Crystal record: Ta5C3P2 (R-3m)

This crystal was built from Ti5C3P2 (R-3m; itself a constructed crystal) by replacing Ti by Ta.

r2SCAN: meta-GGA DFT (our DFT code), gave the structure
PET-OMAD-S: machine-learned potential, relaxed for itself
SOGGA: plane-wave DFT (VASP), relaxed for itself

Computing times, on virtual CPUs of a shared AMD EPYC server
Method | k-points | One run
r2SCAN (our DFT code) | 12×12×12 | 2.6 min on 1 CPU
r2SCAN (VASP) | 12×12×12 | not given
SOGGA (VASP) | 12×12×12 | not given
r2SCAN+SOC (our DFT code) | 12×12×12 | 83 s on 4 CPUs
HSE06 (our DFT code) | 11×11×11 | 40 s on 16 CPUs
PET-OMAD-S | n/a | under 1 s on 1 CPU
One run is the wall time to compute the 10-atom cell from scratch, at fixed geometry with those k-points, plus any analysis of its bands, orbitals and charges, which differs between methods.

The formation energy's elemental references include diamond-cubic C and orthorhombic P. SOGGA is a GGA for solids, which keeps the gradient expansion to second order. The density of states is a broadened average over interpolated bands, and can be 20% or more from the value at the Fermi level itself.

The crystal is trigonal (R-3m). Its primitive cell in fractional coordinates:
a, b, c = 3.233, 3.233, 14.375 Å; α, β, γ = 96.46°, 90°, 120°
C 0.5 0 0.5
C 0.6372 0.2743 0.9115
C 0.3628 0.7257 0.0885
P 0.9014 0.8029 0.7043
P 0.0986 0.1971 0.2957
Ta 0 0 0
Ta 0.8059 0.6118 0.4177
Ta 0.1941 0.3882 0.5823
Ta 0.725 0.45 0.1749
Ta 0.275 0.55 0.8251

Property | Method and value
Formation energy (eV/atom) | r2SCAN gives −0.808, PET-OMAD-S gives −0.788, SOGGA gives −0.794
Volume per atom (Å³) | r2SCAN gives 12.90, PET-OMAD-S gives 12.75, SOGGA gives 12.62
Bulk modulus (GPa) | PET-OMAD-S gives 246
Density of states at E_F (states/eV per atom) | r2SCAN gives 0.25, SOGGA gives 0.26

It has no band gap in r2SCAN, and the states at the Fermi level are mainly Ta d. It has none in HSE06 either.

At 0 K, PET-OMAD-S finds no imaginary vibration in a supercell of 40 atoms.